Relaxed structures from a DFT study of Mo(OH) adsorbed on Si-terminated tetragonal MoSi2(112)

They can include metastable forms and reference structures, such as a clean host or a free molecule. Learned potentials proposed many of the starting structures, and made any amorphous part.

A slab (HMo25OSi60), relaxed in rev-vdW-DF2 with the first 48 atoms held:
87
Lattice="12.8556 0 0 -3.222 9.6417 0 0 0 25" pbc="T T F"
Si 3.178 3.18 6
Si 9.606 3.18 6
Si -0.039 6.394 6
Si 6.389 6.394 6
Si 3.172 9.608 6
Si 9.6 9.608 6
Si 5.609 2.397 6.673
Si 12.036 2.397 6.673
Si 2.392 5.611 6.673
Si 8.82 5.611 6.673
Si -0.825 8.825 6.673
Si 5.603 8.825 6.673
Mo 1.581 1.583 7.321
Mo 8.009 1.583 7.321
Mo 4.793 4.797 7.321
Mo 11.22 4.797 7.321
Mo 1.576 8.011 7.321
Mo 8.004 8.011 7.321
Si 3.982 0.769 7.968
Si 10.41 0.769 7.968
Si 0.765 3.983 7.968
Si 7.193 3.983 7.968
Si 3.977 7.197 7.968
Si 10.404 7.197 7.968
Si 3.196 3.199 8.641
Si 9.624 3.199 8.641
Si -0.02 6.413 8.641
Si 6.407 6.413 8.641
Si 3.191 9.627 8.641
Si 9.619 9.627 8.641
Mo 5.597 2.385 9.289
Mo 12.024 2.385 9.289
Mo 2.38 5.599 9.289
Mo 8.808 5.599 9.289
Mo -0.836 8.813 9.289
Mo 5.591 8.813 9.289
Si 1.57 1.571 9.937
Si 7.997 1.571 9.937
Si 4.781 4.785 9.937
Si 11.209 4.785 9.937
Si 1.564 7.999 9.937
Si 7.992 7.999 9.937
Si 4 0.787 10.609
Si 10.428 0.787 10.609
Si 0.784 4.001 10.609
Si 7.212 4.001 10.609
Si 3.995 7.215 10.609
Si 10.423 7.215 10.609
Mo -0.029 6.403 11.239
Mo 3.186 3.204 11.273
Mo 9.614 3.188 11.259
Mo 6.407 6.397 11.261
Mo 3.183 9.617 11.298
Mo 9.618 9.622 11.28
Si 12.036 2.399 11.85
Si 8.818 5.616 11.849
Si 5.588 2.403 11.854
Si 2.399 5.599 11.863
Si -0.829 8.825 11.862
Si 5.596 8.813 11.854
Si 1.568 7.999 12.54
Si 1.598 1.58 12.744
Si 8.022 1.579 12.69
Si 11.217 4.779 12.714
Si 4.796 4.8 12.751
Si 8.005 8.002 12.759
Mo 4.013 0.786 13.179
Mo 10.439 0.812 13.172
Mo 0.794 4.025 13.172
Mo 7.24 4.02 13.171
Mo -2.404 7.225 13.177
Mo 4.005 7.224 13.178
Si 3.223 3.19 13.87
Si 9.627 3.156 13.857
Si -0.033 6.387 13.854
Si 6.416 6.39 13.86
Si 9.629 9.617 13.868
Si 3.145 9.529 14.041
Si 5.815 2.312 14.304
Si -0.72 2.422 14.334
Si 9.018 5.541 14.329
Si 5.715 8.814 14.323
Si 2.374 5.701 14.368
Si -0.704 8.79 14.367
Mo 1.549 7.965 15.157
O 1.426 7.835 17.038
H 0.953 7.327 17.715

A slab (HMo25OSi60), relaxed in rev-vdW-DF2 with the first 48 atoms held:
87
Lattice="12.8556 0 0 -3.222 9.6417 0 0 0 25" pbc="T T F"
Si 3.178 3.18 6
Si 9.606 3.18 6
Si -0.039 6.394 6
Si 6.389 6.394 6
Si 3.172 9.608 6
Si 9.6 9.608 6
Si 5.609 2.397 6.673
Si 12.036 2.397 6.673
Si 2.392 5.611 6.673
Si 8.82 5.611 6.673
Si -0.825 8.825 6.673
Si 5.603 8.825 6.673
Mo 1.581 1.583 7.321
Mo 8.009 1.583 7.321
Mo 4.793 4.797 7.321
Mo 11.22 4.797 7.321
Mo 1.576 8.011 7.321
Mo 8.004 8.011 7.321
Si 3.982 0.769 7.968
Si 10.41 0.769 7.968
Si 0.765 3.983 7.968
Si 7.193 3.983 7.968
Si 3.977 7.197 7.968
Si 10.404 7.197 7.968
Si 3.196 3.199 8.641
Si 9.624 3.199 8.641
Si -0.02 6.413 8.641
Si 6.407 6.413 8.641
Si 3.191 9.627 8.641
Si 9.619 9.627 8.641
Mo 5.597 2.385 9.289
Mo 12.024 2.385 9.289
Mo 2.38 5.599 9.289
Mo 8.808 5.599 9.289
Mo -0.836 8.813 9.289
Mo 5.591 8.813 9.289
Si 1.57 1.571 9.937
Si 7.997 1.571 9.937
Si 4.781 4.785 9.937
Si 11.209 4.785 9.937
Si 1.564 7.999 9.937
Si 7.992 7.999 9.937
Si 4 0.787 10.609
Si 10.428 0.787 10.609
Si 0.784 4.001 10.609
Si 7.212 4.001 10.609
Si 3.995 7.215 10.609
Si 10.423 7.215 10.609
Mo 9.616 3.19 11.239
Mo 3.196 3.183 11.261
Mo -0.028 6.404 11.297
Mo 6.406 6.408 11.28
Mo 3.18 9.616 11.259
Mo 9.608 9.632 11.273
Si 5.606 2.402 11.849
Si 5.603 8.827 11.85
Si 12.043 2.385 11.863
Si 2.384 5.599 11.855
Si 8.815 5.611 11.862
Si -0.844 8.831 11.854
Si 11.212 4.785 12.54
Si 8.006 1.565 12.714
Si 1.588 8.007 12.69
Si 8.02 8.007 12.743
Si 1.584 1.586 12.752
Si 4.793 4.788 12.761
Mo 4.029 0.806 13.171
Mo 10.437 0.811 13.172
Mo 0.793 4.009 13.178
Mo 7.241 4.011 13.177
Mo 4.005 7.239 13.172
Mo 10.434 7.214 13.179
Si 3.204 3.175 13.861
Si 9.611 3.174 13.854
Si 6.417 6.402 13.868
Si -3.211 9.618 13.87
Si 3.194 9.582 13.857
Si -0.066 6.317 14.041
Si 5.811 2.324 14.329
Si 2.503 5.601 14.323
Si -0.624 8.745 14.305
Si 5.705 8.846 14.334
Si 12.017 2.488 14.369
Si 8.94 5.575 14.367
Mo 11.195 4.752 15.156
O 11.08 4.629 17.038
H 10.611 4.129 17.724

A slab (HMo25OSi60), relaxed in rev-vdW-DF2 with the first 48 atoms held:
87
Lattice="12.8556 0 0 -3.222 9.6417 0 0 0 25" pbc="T T F"
Si 3.178 3.18 6
Si 9.606 3.18 6
Si -0.039 6.394 6
Si 6.389 6.394 6
Si 3.172 9.608 6
Si 9.6 9.608 6
Si 5.609 2.397 6.673
Si 12.036 2.397 6.673
Si 2.392 5.611 6.673
Si 8.82 5.611 6.673
Si -0.825 8.825 6.673
Si 5.603 8.825 6.673
Mo 1.581 1.583 7.321
Mo 8.009 1.583 7.321
Mo 4.793 4.797 7.321
Mo 11.22 4.797 7.321
Mo 1.576 8.011 7.321
Mo 8.004 8.011 7.321
Si 3.982 0.769 7.968
Si 10.41 0.769 7.968
Si 0.765 3.983 7.968
Si 7.193 3.983 7.968
Si 3.977 7.197 7.968
Si 10.404 7.197 7.968
Si 3.196 3.199 8.641
Si 9.624 3.199 8.641
Si -0.02 6.413 8.641
Si 6.407 6.413 8.641
Si 3.191 9.627 8.641
Si 9.619 9.627 8.641
Mo 5.597 2.385 9.289
Mo 12.024 2.385 9.289
Mo 2.38 5.599 9.289
Mo 8.808 5.599 9.289
Mo -0.836 8.813 9.289
Mo 5.591 8.813 9.289
Si 1.57 1.571 9.937
Si 7.997 1.571 9.937
Si 4.781 4.785 9.937
Si 11.209 4.785 9.937
Si 1.564 7.999 9.937
Si 7.992 7.999 9.937
Si 4 0.787 10.609
Si 10.428 0.787 10.609
Si 0.784 4.001 10.609
Si 7.212 4.001 10.609
Si 3.995 7.215 10.609
Si 10.423 7.215 10.609
Mo 3.182 9.618 11.24
Mo 9.622 9.61 11.249
Mo 3.192 3.194 11.271
Mo 9.615 3.189 11.299
Mo -0.031 6.404 11.257
Mo 6.395 6.421 11.271
Si 12.049 2.377 11.849
Si 2.386 5.616 11.847
Si -0.826 8.838 11.849
Si 5.606 8.823 11.847
Si 5.598 2.401 11.878
Si 8.809 5.609 11.851
Si 8.006 1.582 12.557
Si 4.795 4.783 12.735
Si 11.219 4.808 12.702
Si 1.571 7.994 12.729
Si 8 8.018 12.742
Si 1.569 1.571 12.789
Mo 4.027 0.807 13.178
Mo 10.447 0.778 13.172
Mo 0.786 4.025 13.171
Mo 7.208 4.03 13.177
Mo -2.412 7.237 13.164
Mo 4.011 7.23 13.181
Si 3.199 9.606 13.819
Si 3.198 3.167 13.861
Si -0.016 6.374 13.853
Si 6.4 6.402 13.864
Si 9.612 9.618 13.855
Si 9.525 3.167 13.997
Si 12.015 2.491 14.3
Si 2.567 5.557 14.323
Si 8.857 5.7 14.314
Si -0.65 8.771 14.331
Si 5.759 2.353 14.413
Si 5.632 8.867 14.422
Mo 8.005 1.496 15.017
O 5.482 9.274 16.152
H 4.81 8.772 16.65

A slab (HMo25OSi60), relaxed in rev-vdW-DF2 with the first 48 atoms held:
87
Lattice="12.8556 0 0 -3.222 9.6417 0 0 0 25" pbc="T T F"
Si 3.178 3.18 6
Si 9.606 3.18 6
Si -0.039 6.394 6
Si 6.389 6.394 6
Si 3.172 9.608 6
Si 9.6 9.608 6
Si 5.609 2.397 6.673
Si 12.036 2.397 6.673
Si 2.392 5.611 6.673
Si 8.82 5.611 6.673
Si -0.825 8.825 6.673
Si 5.603 8.825 6.673
Mo 1.581 1.583 7.321
Mo 8.009 1.583 7.321
Mo 4.793 4.797 7.321
Mo 11.22 4.797 7.321
Mo 1.576 8.011 7.321
Mo 8.004 8.011 7.321
Si 3.982 0.769 7.968
Si 10.41 0.769 7.968
Si 0.765 3.983 7.968
Si 7.193 3.983 7.968
Si 3.977 7.197 7.968
Si 10.404 7.197 7.968
Si 3.196 3.199 8.641
Si 9.624 3.199 8.641
Si -0.02 6.413 8.641
Si 6.407 6.413 8.641
Si 3.191 9.627 8.641
Si 9.619 9.627 8.641
Mo 5.597 2.385 9.289
Mo 12.024 2.385 9.289
Mo 2.38 5.599 9.289
Mo 8.808 5.599 9.289
Mo -0.836 8.813 9.289
Mo 5.591 8.813 9.289
Si 1.57 1.571 9.937
Si 7.997 1.571 9.937
Si 4.781 4.785 9.937
Si 11.209 4.785 9.937
Si 1.564 7.999 9.937
Si 7.992 7.999 9.937
Si 4 0.787 10.609
Si 10.428 0.787 10.609
Si 0.784 4.001 10.609
Si 7.212 4.001 10.609
Si 3.995 7.215 10.609
Si 10.423 7.215 10.609
Mo 3.187 3.191 11.243
Mo 9.627 3.181 11.248
Mo -0.024 6.407 11.273
Mo 6.399 6.402 11.297
Mo 3.179 9.637 11.271
Mo 9.607 9.618 11.258
Si 5.612 2.396 11.846
Si 12.033 2.412 11.849
Si -0.831 8.829 11.846
Si 2.382 5.615 11.871
Si 8.834 5.591 11.85
Si 5.595 8.822 11.851
Si 4.787 4.799 12.558
Si 1.577 1.566 12.726
Si 8.006 1.592 12.736
Si 1.577 7.997 12.735
Si 8.003 8.021 12.699
Si 11.208 4.784 12.793
Mo 4.014 0.799 13.177
Mo 10.449 0.807 13.166
Mo 0.813 4.02 13.18
Mo 7.226 3.994 13.175
Mo 3.992 7.247 13.17
Mo 10.426 7.238 13.171
Si 3.204 3.17 13.828
Si 9.616 3.192 13.854
Si -0.019 6.384 13.863
Si 3.175 9.619 13.865
Si 9.623 9.585 13.854
Si 6.305 6.384 13.992
Si -0.637 2.336 14.329
Si 8.791 5.712 14.304
Si -0.659 8.779 14.323
Si 5.614 8.934 14.315
Si 5.613 2.449 14.415
Si 2.538 5.577 14.393
Mo 4.785 4.72 15.025
O 5.418 2.863 16.153
H 6.25 2.889 16.661
